Relaxed crystal structures

SrAl2O(BO3)2 (R32), relaxed in r2SCAN:
{"group": "R32", "cell": {"a": 4.901, "c": 24.12}, "sites": [["Sr", "3a", 0, 0, 0], ["Al", "6c", 0, 0, 0.4304], ["B", "6c", 0, 0, 0.265], ["O", "3b", 0, 0, 0.5], ["O", "18f", 0.4207, 0.3913, 0.0659]]}

Al2BP2O8(PO4) (I-4), relaxed in r2SCAN:
{"group": "I-4", "cell": {"a": 4.646, "c": 21.856}, "sites": [["B", "2a", 0, 0, 0], ["Al", "4e", 0, 0, 0.338], ["P", "4f", 0, 0.5, 0.0728], ["P", "2d", 0, 0.5, 0.75], ["O", "8g", 0.1189, 0.2461, 0.035], ["O", "8g", 0.2369, 0.6247, 0.1129], ["O", "8g", 0.3649, 0.2315, 0.2095]]}

Al2BP2O8(PO4) (C2), relaxed in r2SCAN:
{"group": "C2", "cell": {"a": 14.949, "b": 7.197, "c": 4.661, "beta": 108.85}, "sites": [["B", "2a", 0, 0, 0], ["P", "2b", 0, 0.2226, 0.5], ["Al", "4c", 0.3344, 0.0032, 0.3335], ["P", "4c", 0.3442, 0.2701, 0.8545], ["O", "4c", 0.0375, 0.1092, 0.7955], ["O", "4c", 0.0768, 0.8877, 0.1978], ["O", "4c", 0.3861, 0.1447, 0.1285], ["O", "4c", 0.3003, 0.1507, 0.5738], ["O", "4c", 0.4182, 0.8409, 0.5252], ["O", "4c", 0.2332, 0.8935, 0.0983]]}

Al2BP2O8(PO4) (P1), relaxed in r2SCAN:
{"group": "P1", "cell": {"a": 7.601, "b": 7.731, "c": 4.652, "alpha": 90.85, "beta": 89.67, "gamma": 119.54}, "sites": [["B", "1a", 0.391, 0.007, 0.057], ["P", "1a", 0.3929, 0.3669, 0.1403], ["Al", "1a", 1.0149, 0.3924, 0.3638], ["P", "1a", 0.6033, 1.0086, 0.5552], ["Al", "1a", 0.6282, 0.6252, 0.6396], ["P", "1a", 0.0333, 0.6493, 0.8617], ["O", "1a", 0.3805, 0.1851, -0.0147], ["O", "1a", 0.1869, 0.3164, 0.264], ["O", "1a", 0.8061, 0.1955, 0.5171], ["O", "1a", 0.6257, 0.8272, 0.4857], ["O", "1a", 0.8699, 0.6914, 0.7519], ["O", "1a", 0.1919, 0.8342, 1.0181], ["O", "1a", 0.4424, 1.0123, 0.3633], ["O", "1a", 0.5517, 0.438, 0.3784], ["O", "1a", 0.1259, 0.5903, 0.6123], ["O", "1a", 0.5422, -0.0037, 0.8735], ["O", "1a", 0.4535, 0.5305, -0.0814], ["O", "1a", 0.9382, 0.4778, 0.0733]]}

Al2BP2O8(PO4) (C2), relaxed in r2SCAN:
{"group": "C2", "cell": {"a": 13.732, "b": 8.511, "c": 4.728, "beta": 91.46}, "sites": [["B", "2a", 0, 0.905, 0], ["P", "2b", 0, 0.1005, 0.5], ["P", "4c", 0.1912, 0.8194, 0.1167], ["Al", "4c", 0.2103, 0.1645, 0.3817], ["O", "4c", 0.9663, 0.0016, 0.2413], ["O", "4c", 0.0798, 0.8042, 0.0925], ["O", "4c", 0.0862, 0.2028, 0.4215], ["O", "4c", 0.2209, 0.9759, 0.2492], ["O", "4c", 0.237, 0.8067, 0.8281], ["O", "4c", 0.227, 0.6818, 0.2973]]}

AlB2P3O12 (P1), relaxed in r2SCAN:
{"group": "P1", "cell": {"a": 7.483, "b": 7.99, "c": 4.545, "alpha": 90.67, "beta": 90.79, "gamma": 64.94}, "sites": [["B", "1a", 0.095, 0.905, 0], ["B", "1a", 0.6208, 0.9663, 0.5482], ["Al", "1a", 0.0311, 0.3823, 0.2697], ["P", "1a", 0.8883, 0.1029, 0.5004], ["P", "1a", 0.3891, 0.0153, 0.0471], ["P", "1a", 0.9663, 0.6475, 0.7716], ["O", "1a", 0.9697, 0.9534, 0.262], ["O", "1a", 0.0194, 0.0543, 0.7791], ["O", "1a", 0.2935, 0.8802, 0.0854], ["O", "1a", 0.1039, 0.7325, 0.8844], ["O", "1a", 0.8733, 0.2878, 0.3946], ["O", "1a", 0.6837, 0.1171, 0.5806], ["O", "1a", 0.2469, 0.2107, 0.1328], ["O", "1a", 0.7764, 0.7889, 0.6348], ["O", "1a", 0.4441, 0.0136, 0.7226], ["O", "1a", 0.9065, 0.5519, 0.0137], ["O", "1a", 0.5763, 0.9477, 0.2362], ["O", "1a", 0.088, 0.502, 0.548]]}

Al2BP2O8(PO4) (P1), relaxed in r2SCAN:
{"group": "P1", "cell": {"a": 4.811, "b": 6.719, "c": 8.539, "alpha": 66.88, "beta": 109.27, "gamma": 90.08}, "sites": [["B", "1a", 0, 0, 0], ["Al", "1a", 0.6979, 0.3262, 0.3274], ["Al", "1a", 0.3605, 0.66, 0.6707], ["P", "1a", 0.4986, 0.7752, -0.0047], ["P", "1a", 0.1933, 0.0677, 0.315], ["P", "1a", 0.8728, 0.3859, 0.6884], ["O", "1a", 0.3117, 0.9182, 0.0377], ["O", "1a", 0.8549, 0.1498, 0.8092], ["O", "1a", 0.0106, 0.1152, 0.1152], ["O", "1a", 0.8236, 0.8202, 0.0418], ["O", "1a", 0.0585, 0.237, 0.358], ["O", "1a", 0.5107, 0.5344, 0.1143], ["O", "1a", 0.708, 0.4189, 0.492], ["O", "1a", 0.5179, 0.0977, 0.3428], ["O", "1a", 0.7271, 0.5557, 0.726], ["O", "1a", 0.1825, 0.8338, 0.4404], ["O", "1a", 0.3578, 0.8125, 0.7954], ["O", "1a", 0.1964, 0.4219, 0.7214]]}

AlSi2O4(PO4) (P1), relaxed in r2SCAN:
{"group": "P1", "cell": {"a": 4.923, "b": 5.01, "c": 6.904, "alpha": 89.73, "beta": 90.07, "gamma": 90.11}, "sites": [["Al", "1a", 0.3, 0.3, 0], ["P", "1a", 0.1783, 0.8062, 0.2551], ["Si", "1a", 0.6791, 0.698, 0.5103], ["Si", "1a", 0.8019, 0.2023, 0.7559], ["O", "1a", 0.2146, 0.0961, 0.2023], ["O", "1a", 0.7296, 0.8996, 0.683], ["O", "1a", 0.3677, 0.7345, 0.4274], ["O", "1a", 0.6381, 0.2706, 0.9484], ["O", "1a", 0.2302, 0.6247, 0.0863], ["O", "1a", 0.7139, 0.3943, 0.5726], ["O", "1a", 0.1196, 0.2283, 0.7945], ["O", "1a", 0.8831, 0.7644, 0.3276]]}

AlB2P3O12 (C2), relaxed in r2SCAN:
{"group": "C2", "cell": {"a": 14.335, "b": 6.941, "c": 4.485, "beta": 108.64}, "sites": [["Al", "2a", 0, 0, 0], ["P", "2b", 0, 0.2834, 0.5], ["B", "4c", 0.3313, 0.9975, 0.3381], ["P", "4c", 0.3217, 0.2336, 0.8166], ["O", "4c", 0.0476, 0.156, 0.7836], ["O", "4c", 0.0957, 0.8569, 0.2266], ["O", "4c", 0.3643, 0.12, 0.1236], ["O", "4c", 0.2811, 0.1055, 0.5236], ["O", "4c", 0.4191, 0.908, 0.5601], ["O", "4c", 0.2631, 0.8552, 0.1468]]}

AlB2P3O12 (C2), relaxed in r2SCAN:
{"group": "C2", "cell": {"a": 8.21, "b": 4.467, "c": 10.264, "beta": 89.57}, "sites": [["Al", "2a", 0, 0.46, 0], ["B", "4c", 0.2411, 0.7791, 0.3427], ["P", "2b", 0, 0.4711, 0.5], ["P", "4c", 0.2322, 0.7738, 0.8168], ["O", "4c", 0.1458, 0.2364, 0.0729], ["O", "4c", 0.0894, 0.6749, 0.4034], ["O", "4c", 0.7845, 0.0907, 0.6971], ["O", "4c", 0.1198, 0.2617, 0.5688], ["O", "4c", 0.0673, 0.6776, 0.8696], ["O", "4c", 0.7787, 0.1029, 0.2252]]}
